Relaxed point defects in SiSe2 (P-3m1)

Each is one defect in a periodic cell, named by the atoms that it adds and removes. Nearby atoms may have rearranged, and its site needn't be the most stable one. Unless it was free, the lattice is the bulk crystal's, which may come from another functional.

One Se vacancy (Se35Si18, charge +2), loosely relaxed in r2SCAN+rVV10:
53
Lattice="10.4512 0 0 5.2256 9.051 0 0 0 12.3755" pbc="T T T"
Si 8.728 9.042 0.042
Si 12.184 9.043 0.029
Si 10.453 6.053 0.051
Se 3.452 2.027 1.446
Se 7.023 2.027 1.425
Se 5.227 5.03 1.359
Se 8.691 4.992 1.426
Se 12.194 4.995 1.45
Se 6.924 8.055 1.417
Se 13.978 8.077 1.421
Se 10.453 8.05 1.483
Se 1.746 1.009 4.764
Se 5.234 1.013 4.767
Se 8.722 1.011 4.769
Se 3.496 4.026 4.773
Se 6.974 4.027 4.774
Se 10.46 4.021 4.76
Se 5.237 7.037 4.777
Se 8.715 7.04 4.764
Se 12.208 7.042 4.764
Si 1.741 3.014 6.185
Si 5.227 3.012 6.192
Si 8.714 3.016 6.188
Si 3.483 6.031 6.191
Si 6.972 6.032 6.192
Si 10.452 6.03 6.179
Si 5.226 9.05 6.191
Si 8.709 9.048 6.183
Si 12.194 9.049 6.184
Se 3.474 1.999 7.605
Se 6.964 1.998 7.608
Se 10.445 2.006 7.606
Se 5.217 5.019 7.611
Se 8.708 5.023 7.61
Se 12.178 5.023 7.606
Se 6.964 8.043 7.611
Se 10.444 8.036 7.601
Se 13.925 8.042 7.609
Se 6.942 4.051 10.833
Se 5.239 6.995 10.828
Se 3.512 4.041 10.851
Se 1.707 1.042 11.044
Se 5.235 1.01 10.962
Se 8.76 1.032 11.006
Se 8.728 7.045 10.965
Se 12.199 7.043 10.965
Se 10.464 3.967 11.059
Si 8.519 3.127 12.235
Si 5.228 8.828 12.221
Si 5.23 3.013 12.347
Si 1.94 3.13 12.275
Si 6.987 6.045 12.35
Si 13.93 6.04 12.352

One Se vacancy (Se35Si18, charge +1, atomic moments summing to 0.5 μB), loosely relaxed in r2SCAN+rVV10:
53
Lattice="10.4512 0 0 5.2256 9.051 0 0 0 12.3755" pbc="T T T"
Si 3.497 0.002 0.042
Si 10.461 6.043 0.05
Si 12.187 9.047 0.013
Se 7.064 2.034 1.415
Se 5.24 5.039 1.365
Se 8.663 4.991 1.422
Se 6.903 8.04 1.416
Se 13.999 8.109 1.407
Se 3.468 2.037 1.468
Se 12.216 5.014 1.468
Se 10.465 8.057 1.47
Se 1.743 1.008 4.756
Se 5.236 1.015 4.766
Se 8.72 1.011 4.765
Se 3.496 4.026 4.774
Se 6.969 4.026 4.775
Se 10.458 4.018 4.756
Se 5.23 7.038 4.775
Se 8.714 7.041 4.76
Se 12.209 7.044 4.766
Si 0.001 -0.001 6.188
Si 6.97 0 6.187
Si 1.742 3.013 6.183
Si 5.227 3.012 6.197
Si 8.713 3.013 6.188
Si 3.484 6.031 6.195
Si 6.969 6.031 6.189
Si 10.453 6.031 6.176
Si 8.709 9.05 6.178
Se 3.474 1.998 7.609
Se 6.966 1.999 7.615
Se 10.45 2.006 7.608
Se 5.217 5.019 7.618
Se 8.712 5.021 7.604
Se 12.177 5.022 7.606
Se 6.968 8.04 7.604
Se 10.444 8.038 7.599
Se 13.928 8.042 7.612
Se 6.942 4.057 10.846
Se 5.246 6.983 10.831
Se 3.477 4.019 10.892
Se 1.689 1.017 11.012
Se 5.24 1.01 10.958
Se 8.779 1.039 10.981
Se 10.437 3.97 11.024
Se 8.717 7.042 10.975
Se 12.209 7.044 10.961
Si 8.536 3.129 12.225
Si 5.237 8.831 12.203
Si 1.894 3.102 12.325
Si 5.224 3.006 12.363
Si 6.99 6.05 12.357
Si 13.923 6.039 12.365

One Si vacancy (Se36Si17, charge -4), loosely relaxed in r2SCAN+rVV10:
53
Lattice="10.4512 0 0 5.2256 9.051 0 0 0 12.3755" pbc="T T T"
Si 5.217 3.013 0.042
Si 8.744 2.953 0.002
Si 12.118 2.955 0.042
Si 8.603 9.03 0.027
Se 8.694 5.036 1.336
Se 12.215 5.018 1.348
Se 6.957 1.995 1.448
Se 5.23 5.011 1.442
Se 7.001 7.991 1.428
Se 13.847 7.981 1.412
Se 10.45 8.051 1.357
Se 3.474 1.999 1.469
Se 10.416 2.122 1.46
Se 1.765 1.01 4.74
Se 5.249 0.997 4.75
Se 3.49 4.031 4.748
Se 6.961 4.012 4.745
Se 8.697 0.99 4.76
Se 10.474 4.04 4.759
Se 5.209 7.024 4.756
Se 8.742 7.033 4.752
Se 12.203 7.037 4.776
Si 6.971 0.001 6.193
Si 5.231 3.019 6.162
Si 8.712 3.02 6.186
Si 12.189 3.014 6.175
Si 3.489 6.032 6.188
Si 6.971 6.03 6.182
Si 10.446 6.03 6.202
Si 5.23 9.049 6.184
Si 8.706 9.048 6.17
Se 3.489 2.017 7.586
Se 6.931 2.01 7.612
Se 10.466 2.022 7.615
Se 5.198 5.002 7.606
Se 8.713 5.033 7.625
Se 12.2 5.024 7.613
Se 13.906 8.032 7.622
Se 6.981 8.055 7.612
Se 10.444 8.061 7.611
Se 1.848 1.078 10.943
Se 8.669 1.053 10.917
Se 10.453 4.035 10.915
Se 5.259 6.927 10.886
Se 8.721 7.056 10.908
Se 12.203 7.05 10.894
Se 5.227 0.994 11.007
Se 3.467 4.034 11.008
Se 6.984 4.008 11.017
Si 7.079 0.017 12.339
Si 10.461 6.035 12.319
Si 3.563 6.097 12.322
Si 6.931 6.091 12.347

One Si vacancy (Se36Si17, charge -2, atomic moments summing to 1.4 μB), relaxed in r2SCAN+rVV10:
53
Lattice="10.4512 0 0 5.2256 9.051 0 0 0 12.3755" pbc="T T T"
Si 12.135 2.949 0.013
Si 5.24 3.019 0.037
Si 8.62 9.032 0.009
Se 3.476 2.001 1.442
Se 10.444 2.088 1.428
Se 8.694 5.018 1.351
Se 12.181 5.003 1.371
Se 7.018 8.004 1.42
Se 10.426 8.043 1.373
Se 6.956 1.994 1.457
Se 5.21 5.014 1.455
Se 13.794 7.951 1.458
Se 1.75 1.009 4.75
Se 5.237 0.998 4.745
Se 3.484 4.032 4.744
Se 6.984 4.031 4.742
Se 8.721 1.009 4.753
Se 10.455 4.033 4.761
Se 5.235 7.046 4.752
Se 8.722 7.034 4.76
Se 12.191 7.036 4.769
Si 0.001 0 6.182
Si 6.967 0.001 6.186
Si 5.229 3.019 6.161
Si 8.709 3.019 6.182
Si 12.192 3.018 6.179
Si 3.486 6.031 6.184
Si 6.969 6.03 6.181
Si 10.448 6.03 6.202
Si 8.711 9.049 6.177
Se 3.486 2.013 7.595
Se 6.956 2.016 7.604
Se 10.443 2.004 7.612
Se 5.222 5.016 7.602
Se 8.693 5.018 7.621
Se 12.194 5.017 7.618
Se 6.957 8.041 7.61
Se 13.928 8.041 7.613
Se 10.441 8.051 7.618
Se 8.664 1.043 10.938
Se 1.887 1.096 10.899
Se 10.471 4.032 10.906
Se 5.237 6.959 10.931
Se 12.206 7.047 10.918
Se 8.724 7.054 10.904
Se 5.255 1.005 10.985
Se 3.5 4.043 10.988
Se 6.987 4.03 11.007
Si 10.442 6.028 12.322
Si 3.547 6.096 12.346
Si 7.061 0.017 12.35
Si 8.744 2.958 12.367
Si 6.936 6.088 12.367

One Si vacancy (Se36Si17, charge -1, atomic moments summing to 0.7 μB), relaxed in r2SCAN+rVV10:
53
Lattice="10.4512 0 0 5.2256 9.051 0 0 0 12.3755" pbc="T T T"
Si 7.06 -0.001 0.012
Si 5.25 3.025 0.022
Si 8.742 2.955 0.035
Si 12.127 2.946 0.069
Se 3.479 1.999 1.437
Se 5.191 5.01 1.43
Se 8.671 5.025 1.366
Se 12.148 4.991 1.416
Se 7.003 7.998 1.374
Se 10.403 8.027 1.394
Se 6.944 1.987 1.47
Se 10.436 2.07 1.459
Se 13.759 7.897 1.494
Se 5.234 1 4.747
Se 3.485 4.032 4.746
Se 6.981 4.031 4.743
Se 1.751 1.008 4.754
Se 8.72 1.007 4.752
Se 10.454 4.034 4.766
Se 5.234 7.046 4.754
Se 8.718 7.037 4.764
Se 12.188 7.036 4.771
Si 0.001 -0.001 6.18
Si 6.967 0.001 6.181
Si 1.742 3.018 6.179
Si 5.23 3.019 6.158
Si 8.709 3.018 6.18
Si 3.485 6.031 6.181
Si 6.969 6.031 6.181
Si 10.448 6.03 6.202
Si 8.711 9.049 6.179
Se 3.49 2.013 7.59
Se 6.959 2.012 7.596
Se 10.444 2.003 7.608
Se 5.225 5.015 7.595
Se 8.696 5.018 7.617
Se 12.194 5.017 7.614
Se 6.957 8.043 7.609
Se 10.444 8.049 7.613
Se 13.927 8.041 7.606
Se 1.965 1.181 10.88
Se 10.496 4.031 10.929
Se 3.546 4.069 10.937
Se 5.215 6.967 10.9
Se 12.2 7.047 10.934
Se 8.733 7.066 10.886
Se 5.293 1.026 10.96
Se 8.667 1.03 10.976
Se 7.008 4.018 10.985
Si 10.427 6.021 12.335
Si 3.539 6.099 12.323
Si 6.932 6.086 12.312
Si 8.62 9.04 12.367

One interstitial Si atom (Se36Si19, charge +4), loosely relaxed in r2SCAN+rVV10:
55
Lattice="10.4512 0 0 5.2256 9.051 0 0 0 12.3755" pbc="T T T"
Si 3.692 0.059 0.045
Si 8.771 3.066 0.01
Si 1.899 3.169 0.047
Si 7.044 6.058 0.001
Si 10.51 6.064 0.039
Si 0.882 0.514 0.595
Se 13.859 8.005 1.34
Se 7.038 2.021 1.367
Se 5.27 5.094 1.372
Se 10.553 8.104 1.449
Se 3.619 2.092 1.462
Se 8.757 5.055 1.464
Se 12.293 5.08 1.462
Se 10.506 2.275 1.672
Se 7.235 7.968 1.652
Se 1.854 1.062 4.719
Se 5.327 1.057 4.715
Se 8.823 1.067 4.72
Se 8.939 7.136 4.73
Se 5.43 7.164 4.7
Se 12.437 7.172 4.696
Se 3.534 4.101 4.776
Se 7.023 4.101 4.771
Se 10.511 4.115 4.804
Si 5.178 2.982 6.18
Si 8.655 2.982 6.208
Si 12.142 2.978 6.209
Si 8.674 9.012 6.208
Si 12.137 9.003 6.22
Si 15.626 9.009 6.218
Si 6.787 5.963 6.312
Si 13.739 5.958 6.326
Si 10.246 5.948 6.372
Se 3.431 1.956 7.616
Se 6.907 1.957 7.608
Se 10.403 1.952 7.626
Se 6.931 8.001 7.625
Se 10.414 8.003 7.646
Se 13.895 8.003 7.634
Se 5.096 4.975 7.658
Se 8.569 4.973 7.706
Se 12.068 4.979 7.693
Se 8.607 1.153 10.733
Se 5.31 6.872 10.727
Se 5.277 1.037 10.913
Se 3.532 4.053 10.913
Se 7.065 4.076 10.918
Se 12.207 7.041 10.914
Se 1.966 1.131 11.034
Se 10.543 4.036 11.019
Se 8.779 7.107 11.016
Si 14.974 8.641 11.819
Si 6.916 0.027 12.318
Si 5.316 3.072 12.34
Si 3.479 5.97 12.33

One interstitial Si atom (Se36Si19, charge +5, atomic moments summing to 0.7 μB), loosely relaxed in r2SCAN+rVV10:
55
Lattice="10.4512 0 0 5.2256 9.051 0 0 0 12.3755" pbc="T T T"
Si 3.697 0.07 0.043
Si 8.784 3.071 0.044
Si 7.055 6.058 0.028
Si 10.503 6.066 0.048
Si 1.9 3.165 0.06
Si 0.852 0.484 0.627
Se 13.843 7.994 1.331
Se 7.039 2.01 1.371
Se 5.269 5.089 1.376
Se 3.627 2.092 1.462
Se 8.76 5.052 1.493
Se 12.295 5.101 1.466
Se 10.578 8.094 1.462
Se 10.517 2.279 1.688
Se 7.251 7.961 1.681
Se 1.862 1.067 4.711
Se 5.328 1.063 4.704
Se 8.836 1.082 4.715
Se 8.923 7.13 4.727
Se 5.426 7.173 4.693
Se 12.425 7.174 4.695
Se 3.545 4.107 4.768
Se 7.04 4.104 4.767
Se 10.532 4.12 4.798
Si 5.18 2.971 6.186
Si 8.648 2.969 6.228
Si 12.147 2.971 6.212
Si 8.674 9.013 6.203
Si 12.117 8.997 6.224
Si 15.61 9.003 6.224
Si 6.795 5.965 6.298
Si 13.733 5.955 6.318
Si 10.252 5.951 6.362
Se 6.906 1.947 7.613
Se 10.412 1.945 7.626
Se 3.434 1.953 7.614
Se 5.101 4.969 7.645
Se 6.934 7.998 7.616
Se 13.89 7.996 7.631
Se 8.578 4.964 7.701
Se 12.069 4.973 7.69
Se 10.41 7.998 7.65
Se 8.609 1.186 10.722
Se 5.311 6.86 10.714
Se 5.251 1.061 10.891
Se 3.522 4.037 10.895
Se 7.085 4.093 10.93
Se 12.198 7.053 10.911
Se 10.553 4.056 11.023
Se 8.78 7.122 11.024
Se 1.917 1.116 11.059
Si 14.949 8.631 11.783
Si 6.901 0.064 12.272
Si 3.489 5.95 12.291
Si 5.33 3.075 12.354

Si in place of one Se atom (Se35Si19, charge -2), relaxed in r2SCAN+rVV10:
54
Lattice="10.4512 0 0 5.2256 9.051 0 0 0 12.3755" pbc="T T T"
Si 0.021 0.032 0.025
Si 6.998 0.007 -0.001
Si 8.727 3.013 0.015
Si 5.236 2.973 0.086
Si 6.991 6.042 0.075
Si 13.915 6.061 0.088
Si 10.472 2.041 1.283
Se 8.703 5.037 1.443
Se 6.977 8.021 1.446
Se 10.447 8.026 1.384
Se 3.508 1.957 1.467
Se 6.959 1.978 1.467
Se 5.216 5.009 1.479
Se 12.18 5.064 1.457
Se 13.914 8.048 1.47
Se 1.75 1.001 4.726
Se 5.244 1.012 4.748
Se 8.733 1.014 4.73
Se 3.496 4.035 4.738
Se 6.981 4.042 4.739
Se 10.449 4.056 4.735
Se 8.714 7.047 4.748
Se 5.24 7.051 4.748
Se 12.197 7.054 4.76
Si 12.197 3.032 6.147
Si 0.007 0.005 6.163
Si 3.491 0.01 6.17
Si 6.97 0.01 6.177
Si 5.223 3.021 6.167
Si 8.707 3.033 6.154
Si 6.973 6.044 6.168
Si 10.455 6.043 6.186
Si 13.934 6.045 6.176
Se 3.467 2.035 7.589
Se 6.974 2.037 7.597
Se 10.438 2.022 7.574
Se 5.228 5.033 7.59
Se 8.681 5.032 7.597
Se 12.197 5.024 7.603
Se 6.94 8.042 7.596
Se 10.445 8.057 7.61
Se 13.948 8.058 7.603
Se 1.818 0.955 10.869
Se 8.67 0.968 10.896
Se 10.457 4.108 10.856
Se 5.25 1.012 10.973
Se 3.5 4.017 11.035
Se 6.977 4.012 11.028
Se 8.723 7.044 10.972
Se 12.221 7.047 10.972
Se 5.228 7.051 11.036
Si 3.47 0.004 12.368
Si 12.186 3.014 12.361
Si 10.455 6.005 12.358
